Relaxed surfaces of SmPt4Al6 (P-6m2)

Miller indices refer to the conventional cell with roughly a = 7.3 Å, c = 4.0 Å. A slab's termination, or an adsorbate's site, needn't be the most stable one. Unless it was free, the lattice is the bulk crystal's, which may come from another functional.

A (10-10) slab (12 Al, 8 Pt and 2 Sm atoms), relaxed in r2SCAN with the first 8 atoms held:
22
Lattice="4.0266 0 0 0 7.2611 0 0 0 26.7776" pbc="T T F"
Pt 2.013 2.183 11.499
Pt 2.013 5.078 11.499
Al 0 3.631 12.34
Sm 0 0 12.759
Al 2.013 2.181 14.018
Al 2.013 5.08 14.018
Pt 0 3.631 14.855
Pt 2.013 0 15.28
Al 2.013 1.444 7.869
Al 2.013 5.817 7.869
Pt 0 0 8.513
Pt 2.013 3.631 9.012
Al 0 2.183 9.796
Al 0 5.078 9.796
Al 2.013 0 10.267
Al 0 1.45 16.121
Al 0 5.811 16.121
Al 2.013 3.631 16.482
Pt 2.013 1.477 17.875
Pt 2.013 5.784 17.875
Al 0 0 18.534
Sm 0 3.631 18.742

A (20-21) slab (30 Al, 20 Pt and 5 Sm atoms), relaxed in r2SCAN with the first 14 atoms held:
55
Lattice="7.2611 0 0 3.6306 10.2175 0 0 0 26.9468" pbc="T T F"
Pt 3.631 7.079 11.782
Pt 7.261 8.927 12.686
Al 7.261 6.31 12.767
Al 3.631 3.432 13.182
Al 2.181 0.812 13.266
Al 5.08 0.812 13.266
Sm 7.261 3.174 13.512
Al 5.082 8.153 13.678
Al 9.44 8.153 13.678
Pt 2.183 5.536 13.758
Pt 5.078 5.536 13.758
Pt 7.261 0.035 14.26
Pt 3.631 1.884 15.164
Al 7.261 9.484 15.245
Al 7.261 0.049 7.924
Pt 7.261 2.571 7.859
Al 5.831 4.617 8.289
Al 8.691 4.617 8.289
Al 7.261 7.415 8.282
Sm 3.631 7.08 8.716
Al 2.176 1.748 8.783
Al 5.085 1.748 8.783
Pt 5.775 9.406 8.809
Pt 8.747 9.406 8.809
Pt 3.631 3.895 9.223
Pt 7.261 5.754 10.211
Al 7.261 3.124 10.31
Al 3.631 0.245 10.683
Al 5.826 7.868 10.811
Al 8.696 7.868 10.811
Sm 3.631 10.205 11.109
Al 2.194 4.976 11.17
Al 5.067 4.976 11.17
Pt 2.181 2.38 11.284
Pt 5.08 2.38 11.284
Al 2.229 3.979 15.717
Al 5.032 3.979 15.717
Al 3.631 6.584 15.683
Sm 7.261 6.344 15.988
Al 1.48 1.041 16.15
Al 5.781 1.041 16.15
Pt 5.082 8.655 16.255
Pt 9.44 8.655 16.255
Pt 7.261 3.172 16.527
Pt 3.631 5.015 17.695
Al 3.631 2.42 17.883
Al 5.013 7.095 18.276
Al 9.509 7.095 18.276
Al 3.631 9.575 18.307
Sm 7.261 9.518 18.385
Pt 1.423 1.487 18.541
Pt 5.838 1.487 18.541
Al 5.857 4.084 18.47
Al 8.665 4.084 18.47
Pt 7.261 6.174 18.887

A (10-11) slab (24 Al, 16 Pt and 4 Sm atoms), relaxed in r2SCAN with the first 16 atoms held:
44
Lattice="7.2611 0 0 3.6306 7.467 0 0 0 28.9143" pbc="T T F"
Pt 2.183 4.319 12.363
Pt 5.078 4.319 12.363
Pt 3.631 0.406 12.478
Al 5.082 6.814 13.156
Al 9.44 6.814 13.156
Al 2.181 2.197 13.722
Al 5.08 2.197 13.722
Pt 7.261 1.134 14.402
Al 3.631 4.696 14.512
Sm 7.261 4.343 14.738
Al 3.631 0.082 15.076
Pt 5.078 6.49 15.754
Pt 9.445 6.49 15.754
Pt 3.631 2.578 15.869
Al 1.452 1.518 16.547
Al 5.809 1.518 16.547
Al 3.631 0.511 7.961
Sm 7.261 0.18 8.209
Al 7.261 3.368 8.38
Pt 2.099 2.175 8.999
Pt 5.162 2.175 8.999
Pt 7.261 5.755 9.072
Al 5.139 4.599 9.795
Al 9.383 4.599 9.795
Al 2.196 0.022 10.372
Al 5.065 0.022 10.372
Pt 3.631 6.397 10.902
Al 3.631 2.536 11.084
Sm 7.261 2.166 11.426
Al 7.261 5.357 11.674
Al 2.211 4.366 17.121
Al 5.05 4.366 17.121
Pt 7.261 3.319 17.69
Al 3.631 6.823 17.875
Sm 7.261 6.56 18.094
Al 3.631 2.231 18.662
Pt 1.421 1.183 19.069
Pt 5.84 1.183 19.069
Pt 3.631 4.745 19.347
Al 5.855 3.638 19.809
Al 8.667 3.638 19.809
Al 5.087 6.58 20.401
Al 9.435 6.58 20.401
Pt 7.261 5.448 20.801

A (50-52) slab (60 Al, 40 Pt and 10 Sm atoms), relaxed in r2SCAN with the first 44 atoms held:
110
Lattice="7.2611 0 0 0 23.7385 0 0 0 26.487" pbc="T T F"
Sm 0 0 11.286
Pt 2.183 2.375 11.283
Pt 5.078 2.375 11.283
Pt 3.631 7.118 11.29
Al 3.631 16.618 11.283
Al 2.181 21.364 11.287
Al 5.08 21.364 11.287
Pt 0 9.051 11.997
Al 0 13.799 11.996
Al 1.452 18.546 11.997
Al 5.809 18.546 11.997
Al 0 6.457 12.35
Pt 1.447 15.952 12.35
Pt 5.814 15.952 12.35
Al 1.45 11.202 12.353
Al 5.811 11.202 12.353
Sm 3.631 13.577 12.352
Pt 0 20.695 12.357
Al 3.631 3.637 13.063
Al 2.179 8.385 13.063
Al 5.082 8.385 13.063
Pt 3.631 22.628 13.063
Al 2.181 1.041 13.42
Al 5.08 1.041 13.42
Sm 0 3.415 13.419
Pt 2.183 5.79 13.416
Pt 5.078 5.79 13.416
Pt 3.631 10.534 13.424
Al 3.631 20.033 13.417
Pt 0 12.466 14.13
Al 0 17.214 14.13
Al 1.452 21.962 14.13
Al 5.809 21.962 14.13
Pt 0 0.372 14.49
Al 0 9.872 14.483
Al 1.45 14.617 14.487
Al 5.811 14.617 14.487
Sm 3.631 16.992 14.485
Pt 1.447 19.367 14.483
Pt 5.814 19.367 14.483
Pt 3.631 2.305 15.197
Al 3.631 7.052 15.196
Al 2.179 11.8 15.197
Al 5.082 11.8 15.197
Pt 0 2.203 7.879
Al 0 23.428 8.136
Al 1.46 4.254 8.218
Al 5.801 4.254 8.218
Al 2.179 1.455 8.85
Al 5.082 1.455 8.85
Al 3.631 20.619 8.836
Pt 3.631 15.799 8.92
Pt 3.631 3.585 9.122
Al 2.205 17.891 9.129
Al 5.056 17.891 9.129
Pt 2.14 22.667 9.134
Pt 5.121 22.667 9.134
Al 3.631 13.287 9.229
Sm 0 20.356 9.283
Pt 0 5.627 9.801
Al 0 10.498 9.909
Al 1.453 15.091 9.922
Al 5.808 15.091 9.922
Al 1.431 7.71 10.205
Al 5.83 7.71 10.205
Pt 1.481 12.548 10.224
Pt 5.78 12.548 10.224
Pt 0 17.279 10.155
Al 0 3.014 10.276
Sm 3.631 10.186 10.372
Al 3.631 0.183 10.894
Al 2.209 4.971 10.87
Al 5.052 4.971 10.87
Pt 3.631 19.2 10.955
Pt 3.631 13.944 15.411
Al 2.224 4.45 15.519
Al 5.037 4.45 15.519
Al 3.631 23.388 15.52
Sm 0 6.828 15.561
Pt 2.179 9.193 15.557
Pt 5.083 9.193 15.557
Al 1.488 1.533 16.214
Al 5.773 1.533 16.214
Pt 0 15.866 16.289
Pt 0 3.726 16.441
Al 0 20.558 16.379
Sm 3.631 20.391 16.503
Al 1.369 18.008 16.656
Al 5.893 18.008 16.656
Pt 1.479 22.651 16.665
Pt 5.782 22.651 16.665
Al 0 13.321 16.796
Al 2.212 15.064 17.225
Al 5.049 15.064 17.225
Pt 3.631 5.715 17.358
Pt 3.631 17.18 17.373
Al 3.631 10.321 17.505
Pt 2.208 12.465 17.541
Pt 5.053 12.465 17.541
Sm 0 10.258 17.592
Al 2.248 7.844 17.726
Al 5.013 7.844 17.726
Al 3.631 3.187 17.817
Al 0 0.174 18.298
Al 1.403 4.882 18.25
Al 5.858 4.882 18.25
Pt 0 7.003 18.444
Sm 3.631 0.194 18.498
Pt 1.437 2.277 18.545
Pt 5.824 2.277 18.545

A (30-31) slab (36 Al, 24 Pt and 6 Sm atoms), relaxed in r2SCAN with the first 28 atoms held:
66
Lattice="7.2611 0 0 3.6306 13.6186 0 0 0 26.6156" pbc="T T F"
Pt 2.183 2.368 11.26
Pt 5.078 2.368 11.26
Sm 0 0 11.449
Pt 7.261 9.079 11.449
Al 5.811 11.251 11.636
Al 8.711 11.251 11.636
Al 7.261 6.52 12.004
Al 5.082 8.498 12.564
Al 9.44 8.498 12.564
Pt 3.631 10.669 12.755
Al 3.631 3.765 12.936
Pt 2.183 5.94 13.119
Pt 5.078 5.94 13.119
Sm 7.261 3.572 13.308
Pt 7.261 12.651 13.308
Al 2.181 1.204 13.495
Al 5.08 1.204 13.495
Al 7.261 10.092 13.863
Al 5.082 12.07 14.424
Al 9.44 12.07 14.424
Pt 7.261 0.622 14.614
Al 3.631 7.337 14.795
Pt 5.078 9.511 14.979
Pt 9.445 9.511 14.979
Pt 3.631 2.604 15.167
Sm 7.261 7.143 15.167
Al 2.181 4.776 15.354
Al 5.08 4.776 15.354
Pt 7.262 1.951 7.88
Al 1.466 4.015 8.067
Al 5.796 4.015 8.066
Al 3.631 13.082 8.325
Al 2.182 1.274 8.903
Al 5.08 1.274 8.901
Pt 3.631 3.42 9.027
Al 7.263 10.352 9.247
Pt 5.766 12.402 9.388
Pt 8.758 12.403 9.389
Pt 7.261 5.506 9.52
Sm 3.629 10.111 9.712
Al 5.844 7.619 9.756
Al 8.678 7.619 9.757
Al 7.261 2.943 10.209
Al 2.21 4.948 10.649
Al 5.05 4.949 10.649
Pt 3.63 7.16 10.866
Al 3.632 0.153 11.045
Al 7.261 13.605 15.694
Al 1.486 1.921 16.24
Al 5.774 1.92 16.241
Pt 7.261 4.123 16.335
Al 3.629 10.861 16.772
Sm 7.26 10.69 16.921
Pt 5.11 12.967 16.898
Pt 9.413 12.967 16.896
Pt 3.631 6.181 17.055
Al 2.251 8.334 17.249
Al 5.009 8.334 17.25
Al 3.632 3.699 17.696
Al 5.857 5.446 18.029
Al 8.666 5.446 18.029
Pt 7.261 7.575 18.047
Al 7.261 0.74 18.429
Pt 1.444 2.85 18.512
Pt 5.822 2.852 18.513
Sm 3.632 0.766 18.615

A (11-22) slab (36 Al, 24 Pt and 6 Sm atoms), relaxed in r2SCAN:
66
Lattice="8.3029 0 0 0 12.5766 0 0 0 26.3813" pbc="T T F"
Al 1.01 1.328 7.902
Al 5.207 3.387 7.989
Pt 0.957 11.43 8.099
Pt 3.224 2.11 8.789
Pt 7.422 2.568 8.911
Al 7.294 10.122 8.87
Al 3.195 12.171 8.935
Sm 3.317 6.245 9.058
Pt 6.054 5.115 9.54
Al 6.135 7.589 9.513
Al 1.978 9.689 9.57
Al 5.474 1.169 9.655
Al 1.315 3.291 9.909
Pt 5.397 11.29 9.926
Pt 0.042 8.374 10.472
Pt 4.144 8.753 10.489
Sm 8.278 0.007 10.592
Al 4.195 3.702 10.594
Al 8.245 5.858 10.609
Al 2.898 1.258 11.251
Al 7.047 3.387 11.269
Pt 2.888 11.313 11.353
Pt 2.249 5.03 11.536
Al 2.233 7.56 11.629
Al 6.393 9.585 11.589
Pt 5.162 2.07 12.293
Pt 0.995 2.512 12.35
Sm 5.146 6.283 12.345
Al 0.954 10.029 12.314
Al 5.134 12.138 12.329
Pt 8.036 5.01 13.039
Al 8.005 7.54 12.969
Al 3.856 9.601 13.012
Pt 7.348 11.298 13.342
Al 7.378 1.252 13.412
Al 3.224 3.313 13.369
Pt 6.085 8.801 14.031
Sm 1.935 12.571 14.036
Al 6.126 3.74 14.068
Al 1.947 5.849 14.053
Pt 1.919 8.359 14.089
Al 4.847 1.271 14.752
Al 0.687 3.297 14.792
Pt 4.832 11.318 14.845
Pt 4.193 5.025 15.028
Al 4.182 7.546 15.131
Al 0.034 9.675 15.112
Sm 7.106 6.296 15.79
Al 2.886 9.99 15.788
Al 7.139 12.146 15.772
Pt 7.039 2.085 15.91
Pt 2.936 2.464 15.892
Pt 1.684 5.001 16.456
Al 5.766 9.58 16.472
Al 1.607 7.457 16.726
Al 5.102 3.4 16.811
Pt 1.027 11.404 16.842
Al 0.945 1.301 16.868
Sm 3.764 12.533 17.323
Al 3.885 5.883 17.446
Al 8.09 3.833 17.512
Pt 7.961 8.856 17.471
Pt 3.857 8.399 17.592
Pt 6.124 5.141 18.282
Al 1.873 9.675 18.393
Al 6.071 7.617 18.479

A (11-21) slab (24 Al, 16 Pt and 4 Sm atoms), relaxed in r2SCAN with the first 19 atoms held:
44
Lattice="8.3029 0 0 -1.2223 8.2124 0 0 0 25.4406" pbc="T T F"
Al 4.836 1.753 10.696
Pt 1.02 5.044 10.696
Al 2 7.456 10.966
Pt 6.791 5.947 11.771
Al 4.882 7.59 11.773
Al 0.683 0.15 12.044
Pt 7.081 1.792 12.044
Sm 3.906 4.53 12.044
Pt 2.929 1.467 12.318
Al 1.022 3.114 12.316
Al 0.731 5.984 13.123
Al 6.789 4.018 13.393
Pt 2.973 7.309 13.393
Al 5.175 1.509 13.662
Al 8.057 1.643 14.469
Pt 0.441 8.211 14.467
Al 2.636 2.415 14.741
Pt 0.731 4.057 14.741
Sm 5.858 6.795 14.741
Al 5.131 1.674 7.936
Al 1.67 7.605 8.1
Pt 7.356 2.957 8.201
Al 0.158 5.179 8.331
Al 2.924 5.396 9.03
Pt 4.729 3.775 9.156
Pt 3.879 7.765 9.305
Al 7.378 0.811 9.449
Sm 1.941 2.287 9.38
Al 5.769 6.086 9.396
Pt -0.273 7.41 9.593
Al 7.034 3.736 10.469
Pt 4.889 3.751 14.961
Al 2.974 5.377 14.989
Al 3.899 0.035 15.837
Pt 6.156 1.351 16.106
Al 0.457 6.236 16.139
Al 7.134 3.69 16.428
Pt 3.506 2.256 17.04
Al 1.713 3.923 17.221
Sm 0.751 0.799 17.25
Al 4.568 4.596 17.341
Pt 2.705 6.257 17.345
Pt 6.656 6.019 17.459
Al 4.792 7.638 17.64
